Relaxed point defects in K3CaMg5Al3P8 (P1)

Each is one defect in a periodic cell, named by the atoms that it adds and removes. Nearby atoms may have rearranged, and its site needn't be the most stable one. Unless it was free, the lattice is the bulk crystal's, which may come from another functional.

One P vacancy (Al9Ca3K9Mg15P23, charge +3), relaxed in r2SCAN:
59
Lattice="-7.2421 -0.0698 7.5441 -7.2466 8.3544 -0.0098 -7.1628 -8.3218 -7.4639" pbc="T T T"
P -10.058 -1.146 -5.471
P -10.247 -5.244 -5.316
Mg -10.964 1.019 -4.76
Mg -11.4 -3.116 -4.656
Mg -8.003 -4.796 -4.566
Al -15.281 -1.528 -4.495
Al -10.274 3.253 -2.912
Al -10.303 -5.277 -2.822
Mg -10.198 -1.076 -2.786
Al -6.641 1.152 -2.85
Mg -13.7 -3.228 -2.672
Mg -6.505 -3.056 -2.715
Mg -17.521 -0.998 -2.701
Al -13.874 1.143 -2.508
P -11.558 1.175 -2.344
P -14.945 -0.939 -2.249
P -7.753 -0.912 -2.197
P -11.51 -7.205 -2.088
P -7.897 -5.272 -2.12
P -7.98 3.128 -2.119
P -11.234 -3.249 -2.008
P -4.059 -3.166 -2.042
K -19.837 -1.083 0.041
K -12.578 -1.022 0.044
K -5.416 -0.966 0.006
K -16.284 1.024 0.037
K -1.915 1.035 -0.039
K -9.061 1.05 0.016
K -5.537 3.066 0.026
Ca -9.12 5.151 0.021
K -12.675 -5.205 0.083
Ca -16.343 -3.279 0.12
K -12.679 3.156 0.095
Ca -9.06 -3.081 0.228
P -13.912 -3.028 2.118
P -10.094 -1.102 2.097
P -17.518 3.184 2.148
P -13.982 5.315 2.109
P -6.718 5.254 2.09
P -10.134 7.234 2.055
P -10.291 3.156 2.157
P -13.951 0.934 2.286
P -6.728 0.924 2.325
Mg -11.453 -3.073 2.848
Mg -4.267 0.943 2.791
Mg -11.442 0.979 2.756
Mg -15.092 3.141 2.82
Mg -7.914 3.092 2.831
Mg -11.517 5.215 2.808
Al -15.046 -1.082 2.895
Al -7.854 -1.094 2.905
Al -10.326 3.109 4.621
Mg -10.247 -1.016 4.729
Al -6.699 1.061 4.721
Mg -13.859 5.171 4.755
P -11.547 1.138 5.329
P -7.785 -0.995 5.376
P -7.989 3.069 5.451
P -11.347 5.096 5.472

One P vacancy (Al9Ca3K9Mg15P23, charge -3), relaxed in r2SCAN:
59
Lattice="-7.2421 -0.0698 7.5441 -7.2466 8.3544 -0.0098 -7.1628 -8.3218 -7.4639" pbc="T T T"
P -10.239 -5.18 -5.357
P -10.088 -1.021 -5.404
P -13.877 0.947 -5.214
Mg -7.827 -5.215 -4.704
Mg -11.402 -3.053 -4.675
Al -15.011 -1.068 -4.615
Mg -11.311 1.299 -4.647
Al -10.247 -5.232 -2.871
Mg -6.555 -3.224 -2.809
Mg -17.421 -1.064 -2.794
Mg -10.28 -0.927 -2.779
Al -13.821 1.066 -2.8
Mg -13.778 -3.18 -2.737
Al -6.612 1.147 -2.747
P -11.453 -7.227 -2.195
P -14.976 -1.001 -2.165
P -7.755 -0.985 -2.168
P -7.964 -5.301 -2.132
P -11.283 -3.226 -2.072
P -11.59 1.206 -2.129
P -7.772 3.126 -1.993
Al -11.245 4.739 -1.915
K -9.142 1.111 -0.063
K -12.734 -5.289 0.028
K -5.35 -1.177 -0.045
K -12.614 -1.029 0.031
K -16.231 0.994 0.02
K -1.803 0.978 -0.031
K -5.426 3.066 0.039
Ca -9.058 -3.215 0.092
K -19.779 -1 0.073
Ca -8.972 5.085 0.109
Ca -16.295 -3.173 0.209
K -12.898 2.947 0.216
P -17.504 3.195 1.763
P -14 -3.086 2.045
P -10.054 -1.145 2.022
P -6.733 5.274 2.1
P -10.097 7.192 2.059
P -6.691 0.898 2.236
P -10.3 3.06 2.232
P -13.979 5.235 2.168
P -13.972 0.906 2.407
Mg -4.19 0.936 2.703
Mg -11.436 -3.214 2.796
Al -7.815 -1.136 2.849
Mg -11.437 0.855 2.815
Mg -7.884 3.081 2.804
Mg -11.478 5.177 2.769
Al -15.077 -1.137 2.926
Mg -15.4 3.137 3.043
Al -6.616 1.023 4.645
Mg -10.153 -1.269 4.704
Al -10.283 3.022 4.651
Mg -13.769 5.097 4.782
P -7.667 -1.006 5.313
P -11.462 0.995 5.375
P -7.939 3.009 5.395
P -11.257 5.057 5.479

One P vacancy (Al9Ca3K9Mg15P23, charge -1), relaxed in r2SCAN:
59
Lattice="-7.2421 -0.0698 7.5441 -7.2466 8.3544 -0.0098 -7.1628 -8.3218 -7.4639" pbc="T T T"
P -10.243 -5.171 -5.351
P -10.071 -1.073 -5.429
P -13.913 0.976 -5.193
Mg -11.405 1.013 -4.762
Mg -7.835 -5.16 -4.687
Mg -11.445 -3.083 -4.679
Al -15.045 -1.057 -4.604
Al -10.195 -5.204 -2.867
Al -10.258 3.163 -2.904
Mg -6.523 -3.106 -2.752
Mg -10.208 -1.003 -2.792
Al -13.847 1.149 -2.807
Al -6.585 1.125 -2.834
Mg -13.81 -3.117 -2.698
Mg -17.434 -0.996 -2.748
P -14.953 -0.905 -2.163
P -7.725 -0.921 -2.188
P -11.485 1.181 -2.187
P -11.331 -7.142 -2.135
P -7.862 -5.196 -2.083
P -4.009 -3.189 -2.055
P -7.93 3.142 -2.128
P -11.272 -3.212 -2.041
P -15.285 -5.051 -1.935
K -12.642 -1.014 0
K -5.358 -0.973 -0.01
K -1.787 1.033 -0.029
K -16.242 1.052 0.041
K -9.014 1.068 0.029
K -12.687 3.073 0.05
K -5.534 3.096 0.047
K -12.727 -5.308 0.052
Ca -9.067 -3.181 0.097
K -19.859 -0.987 0.062
Ca -16.331 -3.205 0.156
Ca -9.191 5.043 0.308
P -10.153 -1.157 1.955
P -13.99 5.248 1.972
P -13.945 -3.068 2.138
P -6.785 5.273 2.112
P -10.133 7.224 2.061
P -17.516 3.117 2.18
P -10.314 3.141 2.215
P -13.915 0.912 2.319
P -6.767 0.845 2.465
Mg -11.464 -3.132 2.805
Al -7.922 -1.201 2.753
Mg -11.4 0.921 2.778
Mg -4.24 0.985 2.8
Mg -15.096 3.112 2.814
Mg -11.573 5.253 2.831
Al -15.058 -1.111 2.899
Mg -7.9 3.073 2.974
Mg -9.967 -1.19 4.66
Al -10.375 3.193 4.69
Mg -14.12 5.359 4.694
Al -6.673 0.873 4.975
P -11.446 1.084 5.335
P -11.53 5.185 5.439

One P vacancy (Al9Ca3K9Mg15P23, charge -2, atomic moments summing to 0.3 μB), relaxed in r2SCAN:
59
Lattice="-7.2421 -0.0698 7.5441 -7.2466 8.3544 -0.0098 -7.1628 -8.3218 -7.4639" pbc="T T T"
P -10.229 -5.172 -5.367
P -10.073 -1.077 -5.429
P -13.913 0.968 -5.19
Mg -11.402 1.014 -4.761
Mg -7.828 -5.163 -4.697
Mg -11.439 -3.093 -4.672
Al -15.049 -1.071 -4.596
Al -10.189 -5.218 -2.875
Al -10.254 3.153 -2.906
Mg -6.521 -3.121 -2.766
Mg -10.205 -1.013 -2.789
Al -13.849 1.139 -2.803
Al -6.594 1.122 -2.835
Mg -13.808 -3.139 -2.687
Mg -17.441 -1.005 -2.74
P -11.339 -7.151 -2.155
P -14.951 -0.915 -2.153
P -7.721 -0.937 -2.198
P -11.49 1.171 -2.187
P -7.861 -5.208 -2.091
P -4.029 -3.204 -2.083
P -7.936 3.115 -2.136
P -11.26 -3.228 -2.039
P -15.286 -5.096 -1.937
K -12.724 -5.326 0.036
K -12.648 -1.017 -0.003
K -5.348 -0.994 -0.013
K -1.758 0.961 -0.049
K -16.25 1.052 0.042
K -9.027 1.08 0.017
K -5.55 3.134 0.03
Ca -16.345 -3.22 0.135
Ca -9.044 -3.143 0.121
K -19.898 -1 0.065
K -12.688 3.095 0.06
Ca -9.135 5.105 0.255
P -10.158 -1.149 1.901
P -14.006 5.294 2.013
P -13.941 -3.071 2.125
P -10.142 7.216 2.093
P -17.509 3.117 2.178
P -10.325 3.149 2.224
P -6.768 5.268 2.161
P -13.915 0.919 2.314
P -6.737 0.904 2.342
Mg -11.444 -3.112 2.804
Al -7.932 -1.117 2.769
Mg -11.386 0.901 2.787
Mg -4.229 0.987 2.773
Mg -15.075 3.153 2.843
Al -15.054 -1.11 2.889
Mg -11.61 5.251 2.871
Mg -7.906 3.077 2.963
Mg -9.866 -1.226 4.729
Al -10.384 3.186 4.695
Al -6.677 0.794 4.866
Mg -14.271 5.517 4.888
P -11.449 1.071 5.341
P -11.522 5.184 5.468

One P vacancy (Al9Ca3K9Mg15P23, charge -4, atomic moments summing to 0.3 μB), loosely relaxed in r2SCAN:
59
Lattice="-7.2421 -0.0698 7.5441 -7.2466 8.3544 -0.0098 -7.1628 -8.3218 -7.4639" pbc="T T T"
P -10.231 -5.186 -5.356
P -10.086 -1.029 -5.42
P -13.88 0.955 -5.223
Mg -7.809 -5.189 -4.695
Mg -11.403 -3.061 -4.684
Al -15.015 -1.064 -4.618
Mg -11.298 1.306 -4.636
Al -10.232 -5.243 -2.867
Mg -6.501 -3.158 -2.778
Mg -17.424 -1.058 -2.791
Mg -10.294 -0.954 -2.792
Al -13.821 1.05 -2.806
Mg -13.775 -3.18 -2.747
Al -6.587 1.15 -2.749
P -11.456 -7.226 -2.191
P -14.981 -1.011 -2.169
P -7.787 -0.957 -2.182
P -7.943 -5.286 -2.14
P -11.284 -3.247 -2.085
P -11.611 1.098 -2.132
P -7.734 3.094 -1.989
Al -11.238 4.809 -1.921
K -9.171 1.113 -0.079
K -12.733 -5.281 0.024
K -12.604 -1.052 0.043
K -5.389 -1.116 -0.021
K -16.198 0.973 0.004
K -1.817 0.966 -0.031
K -5.423 3.069 0.04
Ca -9.001 5.105 0.037
Ca -9.043 -3.217 0.08
K -19.784 -0.997 0.068
Ca -16.287 -3.166 0.208
K -12.867 2.957 0.187
P -17.479 3.156 1.69
P -13.987 -3.083 2.04
P -10.061 -1.164 2.035
P -6.739 5.278 2.091
P -10.102 7.202 2.072
P -10.306 3.066 2.23
P -13.988 5.233 2.185
P -6.708 0.9 2.252
P -13.961 0.905 2.401
Mg -4.2 0.941 2.711
Mg -11.378 -3.29 2.85
Mg -11.425 0.847 2.825
Mg -7.894 3.088 2.799
Mg -11.483 5.184 2.765
Al -15.073 -1.136 2.923
Al -7.842 -1.145 2.87
Mg -15.429 3.131 3.064
Al -6.626 1.016 4.656
Al -10.292 3.04 4.65
Mg -10.224 -1.263 4.771
Mg -13.776 5.091 4.788
P -7.686 -1.012 5.325
P -11.437 1.037 5.375
P -7.942 3.014 5.394
P -11.259 5.076 5.484

One Mg vacancy (Al9Ca3K9Mg14P24, charge -2), relaxed in r2SCAN:
59
Lattice="-7.2421 -0.0698 7.5441 -7.2466 8.3544 -0.0098 -7.1628 -8.3218 -7.4639" pbc="T T T"
P -10.083 -1.078 -5.41
P -10.213 -5.173 -5.303
P -13.935 1.021 -5.175
Mg -11.423 -3.081 -4.666
Mg -11.423 1.029 -4.722
Al -15.032 -1.033 -4.611
Mg -7.76 -4.971 -4.527
Al -10.229 -5.243 -2.836
Mg -17.434 -1.026 -2.777
Mg -10.198 -0.972 -2.789
Al -6.683 1.088 -2.81
Al -13.916 1.154 -2.772
Al -10.254 3.198 -2.841
Mg -13.787 -3.154 -2.715
P -11.499 -7.212 -2.157
P -14.971 -0.967 -2.161
P -7.76 -0.94 -2.19
P -11.528 1.194 -2.159
P -7.912 3.11 -2.074
P -7.985 -5.295 -2.014
P -11.285 -3.224 -2.033
P -3.925 -3.199 -1.949
K -5.433 -1.103 -0.08
Ca -9.031 -3.186 0.05
K -12.595 -0.987 0.01
K -9.078 1.004 0.016
K -1.82 1.076 0.025
K -5.481 3.106 0.045
K -12.765 3.187 -0.009
K -12.689 -5.263 0.107
K -19.829 -1.017 0.072
K -16.294 1.008 0.083
Ca -9.1 5.164 0.074
Ca -16.275 -3.183 0.214
P -13.976 -3.038 1.918
P -10.129 -1.187 2.125
P -13.989 5.282 2.136
P -6.759 5.31 2.091
P -10.127 7.225 2.053
P -10.318 3.116 2.158
P -17.554 3.159 2.237
P -13.955 0.902 2.33
P -6.728 0.917 2.274
Mg -4.213 0.968 2.724
Mg -11.458 0.922 2.77
Mg -7.906 3.133 2.796
Mg -11.496 5.227 2.793
Al -7.874 -1.112 2.881
Mg -15.135 3.099 2.853
Mg -11.67 -3.147 3.019
Al -15.024 -1.202 2.955
Al -10.318 3.076 4.621
Al -6.662 1.062 4.675
Mg -10.217 -1.099 4.752
Mg -13.846 5.154 4.763
P -7.742 -0.979 5.343
P -11.522 1.098 5.348
P -7.978 3.046 5.391
P -11.331 5.084 5.453

One Mg vacancy (Al9Ca3K9Mg14P24, charge -1, atomic moments summing to 0.5 μB), relaxed in r2SCAN:
59
Lattice="-7.2421 -0.0698 7.5441 -7.2466 8.3544 -0.0098 -7.1628 -8.3218 -7.4639" pbc="T T T"
P -10.083 -1.087 -5.41
P -10.206 -5.18 -5.299
P -13.944 1.018 -5.167
Mg -11.42 -3.096 -4.663
Mg -11.436 1.008 -4.729
Al -15.033 -1.038 -4.601
Mg -7.76 -4.974 -4.514
Al -10.289 3.138 -2.873
Al -10.233 -5.252 -2.835
Mg -17.44 -1.029 -2.772
Mg -10.206 -1.014 -2.799
Al -13.931 1.137 -2.769
Al -6.657 1.108 -2.837
Mg -13.787 -3.157 -2.712
P -11.5 -7.216 -2.15
P -14.976 -0.976 -2.152
P -7.729 -0.93 -2.207
P -11.522 1.16 -2.16
P -7.958 3.123 -2.078
P -7.976 -5.293 -2.004
P -11.281 -3.235 -2.022
P -3.877 -3.192 -1.968
K -5.414 -1.073 -0.049
K -12.599 -0.992 0.011
K -9.074 1.005 0.031
K -1.821 1.074 0.03
K -12.75 3.176 -0.005
K -12.702 -5.272 0.106
Ca -9.05 -3.211 0.072
K -19.83 -1.019 0.066
K -16.303 0.999 0.077
K -5.482 3.105 0.051
Ca -9.07 5.182 0.145
Ca -16.278 -3.187 0.185
P -13.983 -3.031 1.942
P -10.129 -1.176 2.123
P -13.991 5.284 2.125
P -6.753 5.308 2.096
P -10.126 7.227 2.059
P -17.566 3.142 2.231
P -10.309 3.127 2.153
P -13.953 0.926 2.315
P -6.727 0.917 2.278
Mg -4.213 0.967 2.732
Mg -11.45 0.944 2.755
Mg -15.143 3.117 2.843
Mg -7.899 3.131 2.805
Mg -11.497 5.23 2.795
Al -15.021 -1.161 2.932
Al -7.868 -1.109 2.88
Mg -11.644 -3.134 2.987
Al -10.315 3.093 4.614
Mg -10.221 -1.052 4.731
Al -6.667 1.066 4.679
Mg -13.851 5.156 4.756
P -7.754 -0.985 5.345
P -11.526 1.119 5.343
P -7.983 3.047 5.398
P -11.344 5.085 5.454

One Al vacancy (Al8Ca3K9Mg15P24, charge -3), relaxed in r2SCAN:
59
Lattice="-7.2421 -0.0698 7.5441 -7.2466 8.3544 -0.0098 -7.1628 -8.3218 -7.4639" pbc="T T T"
P -10.059 -1.059 -5.416
P -13.939 0.904 -5.441
P -10.201 -5.147 -5.266
Mg -11.447 -3.044 -4.664
Mg -11.605 1.022 -4.599
Al -14.978 -0.955 -4.468
Mg -7.753 -5.412 -4.431
Al -10.221 3.088 -2.851
Al -10.273 -5.073 -2.797
Mg -17.453 -1.07 -2.753
Mg -10.171 -0.941 -2.776
Al -6.623 1.155 -2.835
Mg -13.881 -3.167 -2.717
Mg -6.6 -3.131 -2.713
P -7.677 -0.898 -2.181
P -11.493 -7.166 -2.143
P -11.303 1.182 -2.119
P -7.869 3.153 -2.107
P -4.024 -3.213 -2.029
P -11.4 -3.13 -2.021
P -15.116 -1.158 -2.031
P -8.099 -4.989 -1.904
K -12.668 -0.923 -0.077
K -12.787 3.007 -0.074
K -19.798 -1.054 0.045
K -5.37 -1.019 0.003
K -16.254 1.031 -0.012
K -8.998 1.044 0.011
K -1.873 1.067 0.008
K -12.736 -5.291 0.134
Ca -9.152 -3.213 0.086
Ca -16.213 -3.113 0.126
K -5.452 3.131 0.063
Ca -9.078 5.224 0.173
P -10.105 -1.139 2.089
P -10.304 3.133 2.138
P -13.979 5.284 2.083
P -6.775 5.304 2.101
P -10.121 7.234 2.085
P -13.946 -3.124 2.202
P -17.526 3.098 2.205
P -13.934 0.917 2.317
P -6.7 0.912 2.283
Mg -11.436 0.946 2.736
Mg -4.17 0.998 2.773
Mg -15.128 3.123 2.813
Mg -7.881 3.122 2.799
Mg -11.499 5.238 2.783
Mg -11.463 -3.165 2.856
Al -15.052 -1.14 2.912
Al -7.848 -1.114 2.857
Al -10.307 3.09 4.606
Mg -10.236 -1.086 4.715
Al -6.655 1.054 4.693
Mg -13.835 5.153 4.729
P -7.76 -1.01 5.312
P -11.513 1.107 5.32
P -7.993 2.993 5.383
P -11.383 5.045 5.435

One Al vacancy (Al8Ca3K9Mg15P24, charge -2, atomic moments summing to 0.5 μB), relaxed in r2SCAN:
59
Lattice="-7.2421 -0.0698 7.5441 -7.2466 8.3544 -0.0098 -7.1628 -8.3218 -7.4639" pbc="T T T"
P -10.041 -1.098 -5.455
P -10.191 -5.165 -5.262
P -13.848 0.902 -5.178
Mg -11.37 1.01 -4.76
Mg -11.457 -3.075 -4.677
Mg -7.768 -5.346 -4.396
Al -15.001 -1.033 -4.414
Al -10.237 3.167 -2.925
Al -10.278 -5.085 -2.786
Mg -10.192 -1.009 -2.83
Al -6.637 1.156 -2.842
Mg -13.879 -3.202 -2.705
Mg -6.613 -3.107 -2.71
Mg -17.476 -1.07 -2.726
P -7.719 -0.88 -2.189
P -11.323 1.191 -2.237
P -11.499 -7.169 -2.122
P -7.915 3.144 -2.118
P -4.044 -3.198 -2.046
P -11.409 -3.138 -2.025
P -15.13 -1.199 -2.01
P -8.099 -4.97 -1.888
K -12.675 -0.932 -0.074
K -12.778 3.02 -0.068
K -5.373 -1.008 0.006
K -16.221 1.027 -0.042
K -9.033 1.046 0.01
K -12.741 -5.276 0.137
Ca -9.14 -3.181 0.089
Ca -16.221 -3.143 0.094
K -19.82 -1.057 0.063
K -1.806 1.059 0.062
K -5.464 3.116 0.065
Ca -9.089 5.214 0.171
P -10.107 -1.12 2.086
P -10.312 3.136 2.139
P -13.972 5.298 2.087
P -6.781 5.289 2.105
P -10.102 7.241 2.098
P -13.947 -3.121 2.195
P -17.503 3.149 2.155
P -13.937 0.918 2.308
P -6.702 0.913 2.285
Mg -11.442 0.953 2.747
Mg -11.48 -3.127 2.835
Mg -4.175 0.994 2.784
Mg -15.105 3.131 2.791
Mg -7.895 3.109 2.806
Mg -11.497 5.242 2.793
Al -15.041 -1.136 2.898
Al -7.85 -1.107 2.861
Al -10.322 3.087 4.615
Mg -10.239 -1.068 4.719
Al -6.66 1.051 4.693
Mg -13.854 5.155 4.731
P -7.768 -1.007 5.329
P -11.526 1.109 5.334
P -8.006 2.978 5.398
P -11.404 5.04 5.445

One interstitial P atom (Al9Ca3K9Mg15P25, charge +1), relaxed in r2SCAN:
61
Lattice="-7.2421 -0.0698 7.5441 -7.2466 8.3544 -0.0098 -7.1628 -8.3218 -7.4639" pbc="T T T"
P -10.23 -5.154 -5.381
P -10.045 -1.088 -5.443
P -13.908 0.975 -5.216
Mg -7.817 -5.162 -4.71
Mg -11.451 -3.06 -4.742
Mg -11.417 0.948 -4.741
Al -15.042 -1.035 -4.637
Al -10.26 -5.209 -2.968
Al -6.602 1.151 -2.901
Al -10.289 3.128 -2.858
Mg -13.804 -3.118 -2.77
Mg -6.588 -3.095 -2.753
Mg -17.425 -0.992 -2.767
Mg -10.16 -1.026 -2.798
Al -13.839 1.098 -2.825
P -7.695 -0.866 -2.29
P -14.955 -0.945 -2.177
P -11.501 1.15 -2.161
P -11.428 -7.145 -2.115
P -7.915 -5.275 -2.126
P -11.327 -3.233 -2.119
P -7.941 3.124 -2.121
P -4.052 -3.202 -2.041
Ca -9.477 -3.937 -0.128
K -12.564 -1.042 0.003
K -5.392 -0.908 -0.015
K -16.22 0.921 0.041
K -9.015 1.076 0.02
K -1.855 1.097 0.007
K -12.738 3.146 0.043
K -5.507 3.111 0.02
K -12.785 -5.291 0.125
K -19.777 -0.995 0.065
Ca -16.268 -3.176 0.175
Ca -9.125 5.196 0.166
P -8.213 -1.813 0.923
P -6.773 5.333 2.045
P -13.917 -3.063 2.127
P -10.316 3.203 2.144
P -10.135 7.272 2.051
P -10.016 -1.179 2.177
P -13.881 0.955 2.232
P -17.552 3.051 2.218
P -14.049 5.328 2.216
P -6.677 1.08 2.39
Mg -11.394 1.017 2.722
Mg -4.189 0.997 2.754
Mg -15.141 3.091 2.845
Mg -7.922 3.216 2.835
Mg -11.483 5.309 2.816
Mg -11.462 -3.181 2.867
Al -15.017 -1.072 2.85
Al -7.724 -0.87 3.082
Al -10.322 3.14 4.617
Mg -10.187 -1.07 4.815
Al -6.613 1.218 4.769
Mg -13.895 5.21 4.866
P -11.496 1.123 5.281
P -7.723 -0.89 5.446
P -8.006 3.143 5.443
P -11.37 5.121 5.434

One interstitial P atom (Al9Ca3K9Mg15P25, charge +3), loosely relaxed in r2SCAN:
61
Lattice="-7.2421 -0.0698 7.5441 -7.2466 8.3544 -0.0098 -7.1628 -8.3218 -7.4639" pbc="T T T"
P -10.089 -1.023 -5.416
P -10.263 -5.139 -5.328
P -13.915 0.992 -5.186
Mg -7.881 -5.205 -4.673
Mg -11.476 -3.047 -4.699
Mg -11.462 0.967 -4.678
Al -15.058 -1.056 -4.598
Al -10.281 -5.185 -2.878
Mg -10.252 -0.997 -2.791
Al -6.598 1.006 -2.765
Al -13.89 1.12 -2.79
Al -10.265 3.139 -2.76
Mg -6.627 -3.192 -2.725
Mg -13.814 -3.12 -2.728
Mg -17.453 -0.996 -2.731
P -14.981 -0.932 -2.152
P -11.51 1.185 -2.161
P -11.458 -7.156 -2.123
P -7.951 -5.26 -2.06
P -7.778 -1.002 -2.14
P -7.914 3.048 -2.112
P -11.316 -3.198 -2.045
P -4.101 -3.213 -2.041
Ca -9.033 -3.152 -0.263
K -12.64 -1.054 -0.002
K -5.408 -0.992 0.029
K -16.262 1.021 0.042
K -9.04 1.029 0.037
K -1.817 1.059 0.041
K -12.688 -5.238 0.103
K -19.83 -0.991 0.074
K -12.749 3.043 0.073
K -5.498 3.123 0.06
Ca -16.321 -3.204 0.173
Ca -9.142 5.159 0.267
P -14.029 -3.108 2.138
P -9.94 -1.32 2.084
P -14.176 5.298 2.087
P -6.796 5.323 2.077
P -10.178 7.211 2.079
P -10.347 3.076 2.196
P -17.339 3.373 2.213
P -13.861 0.755 2.348
P -6.668 1.063 2.283
Mg -4.174 0.993 2.756
Mg -11.712 -3.088 2.905
Al -15.114 -1.172 2.937
Mg -11.43 0.925 2.883
Mg -14.928 2.864 2.903
Mg -7.93 3.194 2.854
Mg -11.441 5.196 2.927
P -9.014 -3.152 3.035
Al -7.671 -0.855 2.968
Al -6.609 1.192 4.731
Al -10.311 3.076 4.694
Mg -10.18 -1.095 4.878
Mg -13.864 5.156 4.89
P -7.699 -0.918 5.33
P -11.498 1.061 5.399
P -7.988 3.095 5.446
P -11.358 5.083 5.485

One interstitial P atom (Al9Ca3K9Mg15P25, charge -1), loosely relaxed in r2SCAN:
61
Lattice="-7.2421 -0.0698 7.5441 -7.2466 8.3544 -0.0098 -7.1628 -8.3218 -7.4639" pbc="T T T"
P -10.026 -1.116 -5.463
P -10.211 -5.208 -5.355
P -13.845 0.933 -5.221
Mg -7.798 -5.216 -4.686
Mg -11.386 -3.099 -4.682
Mg -11.347 0.92 -4.714
Al -14.989 -1.072 -4.626
Al -10.224 -5.264 -2.89
Al -10.283 3.146 -2.851
Mg -13.741 -3.176 -2.759
Mg -17.374 -1.012 -2.776
Al -13.8 1.061 -2.819
Mg -9.987 -1.144 -2.692
P -7.226 -0.589 -2.712
Mg -6.681 -3.135 -2.605
P -11.456 -7.228 -2.165
P -14.906 -0.992 -2.163
P -11.427 1.114 -2.169
P -7.889 -5.373 -2.123
P -11.298 -3.312 -2.088
P -7.92 3.235 -2.083
P -4.072 -3.217 -2.012
P -8.087 -1.577 -1.06
K -19.785 -1.033 0.03
K -12.5 -1.049 -0.021
K -5.319 -0.968 -0.004
K -16.269 1.019 0.019
K -9.029 1.087 0.03
K -1.787 1.063 -0.007
K -5.464 3.138 0.043
K -12.71 3.16 0.034
K -12.667 -5.317 0.087
Ca -9.069 5.203 0.101
Ca -16.251 -3.237 0.154
Ca -9.271 -3.392 0.331
P -13.951 -3.12 2.072
P -10.237 3.194 2.137
P -6.712 5.304 2.054
P -10.077 7.233 2.055
P -10.132 -1.159 2.17
P -13.847 1.063 2.181
P -13.944 5.302 2.183
P -6.706 0.921 2.292
P -17.556 3.084 2.257
Al -14.98 -1.055 2.633
Mg -4.198 0.947 2.726
Mg -11.356 0.998 2.726
Mg -7.837 3.139 2.789
Mg -15.133 3.184 2.827
Mg -11.472 5.255 2.807
Mg -11.537 -3.138 2.92
Al -7.857 -1.105 2.866
Al -13.663 1.446 4.603
Al -10.205 3.181 4.604
Mg -10.272 -1.05 4.74
Al -6.646 1.066 4.681
Mg -13.805 5.229 4.762
P -11.4 1.266 5.312
P -7.776 -0.96 5.351
P -7.913 3.079 5.4
P -11.277 5.13 5.464

One interstitial P atom (Al9Ca3K9Mg15P25, charge -3), relaxed in r2SCAN:
61
Lattice="-7.2421 -0.0698 7.5441 -7.2466 8.3544 -0.0098 -7.1628 -8.3218 -7.4639" pbc="T T T"
P -10.08 -1.037 -5.41
P -10.276 -5.175 -5.342
P -13.861 1.005 -5.215
Mg -11.499 -3.051 -4.769
Mg -11.262 1.237 -4.761
Mg -7.855 -5.191 -4.717
Al -15.048 -1.015 -4.628
Al -10.288 -5.228 -2.903
Mg -10.23 -1.014 -2.856
Al -6.566 1.088 -2.852
Mg -13.855 -3.196 -2.789
Mg -6.517 -3.169 -2.826
Mg -17.511 -1.212 -2.782
Al -13.831 1.107 -2.845
P -7.741 -1.018 -2.251
P -7.735 3.114 -2.278
P -11.502 -7.215 -2.199
P -4.07 -3.136 -2.181
P -14.955 -0.942 -2.198
P -11.482 1.153 -2.218
P -7.936 -5.261 -2.149
P -11.317 -3.22 -2.108
Al -10.171 3.186 -1.844
Ca -8.605 5.478 -0.316
K -8.848 0.772 -0.068
K -16.287 0.933 -0.059
K -12.714 -5.25 0.02
Ca -9.091 -3.224 0.042
K -12.578 -1.057 0.014
K -5.507 -0.966 -0.035
K -1.787 1.011 0.028
K -19.831 -0.862 0.11
K -13.007 2.884 0.071
K -5.697 3.079 0.179
Ca -16.243 -3.176 0.308
P -10.054 3.385 0.471
P -17.454 3.169 1.716
Mg -11.333 5.157 1.724
P -13.981 5.331 1.916
P -13.919 -3.119 2.107
P -10.097 -1.098 2.099
P -6.861 5.314 2.111
P -10.14 7.302 2.066
P -13.938 0.825 2.309
P -6.86 1.037 2.322
Mg -8.581 3.251 2.626
Mg -4.308 0.972 2.724
Mg -11.325 -3.25 2.803
Al -7.809 -1.113 2.828
Mg -11.429 0.964 2.828
Mg -15.225 3.126 2.768
Al -15.064 -1.164 2.87
P -11.162 3.336 3.234
Mg -13.141 4.776 4.397
Mg -10.187 -1.046 4.717
Al -6.729 1.134 4.676
P -7.654 -1.022 5.245
Al -10.418 3.154 5.299
P -7.999 3.078 5.496
P -11.529 0.97 5.588
P -11.28 5.209 6.143

One interstitial P atom (Al9Ca3K9Mg15P25, charge +2, atomic moments summing to 0.4 μB), relaxed in r2SCAN:
61
Lattice="-7.2421 -0.0698 7.5441 -7.2466 8.3544 -0.0098 -7.1628 -8.3218 -7.4639" pbc="T T T"
P -10.088 -1.054 -5.405
P -10.26 -5.151 -5.318
P -13.916 0.983 -5.179
Mg -7.873 -5.207 -4.659
Mg -11.471 -3.061 -4.684
Mg -11.443 0.98 -4.696
Al -15.052 -1.051 -4.589
Al -10.274 -5.19 -2.863
Mg -10.251 -0.999 -2.778
Al -6.604 1.028 -2.762
Al -13.873 1.117 -2.783
Al -10.263 3.15 -2.803
Mg -6.614 -3.185 -2.708
Mg -13.81 -3.124 -2.717
Mg -17.445 -1.001 -2.723
P -11.509 1.181 -2.155
P -11.461 -7.163 -2.12
P -7.947 -5.262 -2.05
P -7.774 -0.994 -2.133
P -14.975 -0.936 -2.141
P -7.917 3.06 -2.099
P -11.312 -3.205 -2.035
P -4.091 -3.213 -2.031
Ca -9.041 -3.154 -0.171
K -12.631 -1.05 0.016
K -5.385 -0.986 0.024
K -9.051 1.05 0.035
K -1.824 1.058 0.04
K -12.692 -5.25 0.112
K -19.827 -1.003 0.08
K -16.269 1.006 0.056
K -12.737 3.048 0.079
K -5.499 3.129 0.062
Ca -16.321 -3.206 0.193
Ca -9.148 5.169 0.248
P -10.003 -1.208 2.068
P -14.062 5.305 2.075
P -6.792 5.32 2.09
P -10.157 7.224 2.089
P -14.016 -3.113 2.154
P -10.344 3.108 2.201
P -17.432 3.215 2.214
P -6.677 1.049 2.296
P -13.877 0.771 2.357
P -9.004 -3.133 2.772
Mg -4.181 0.988 2.765
Mg -11.671 -3.121 2.905
Al -15.107 -1.174 2.947
Mg -11.429 0.948 2.869
Mg -14.977 2.883 2.904
Mg -7.931 3.189 2.859
Mg -11.452 5.227 2.917
Al -7.699 -0.881 2.98
Al -6.618 1.177 4.737
Al -10.32 3.091 4.694
Mg -10.18 -1.108 4.819
Mg -13.884 5.159 4.837
P -7.706 -0.919 5.349
P -11.499 1.071 5.396
P -7.99 3.096 5.452
P -11.362 5.091 5.494
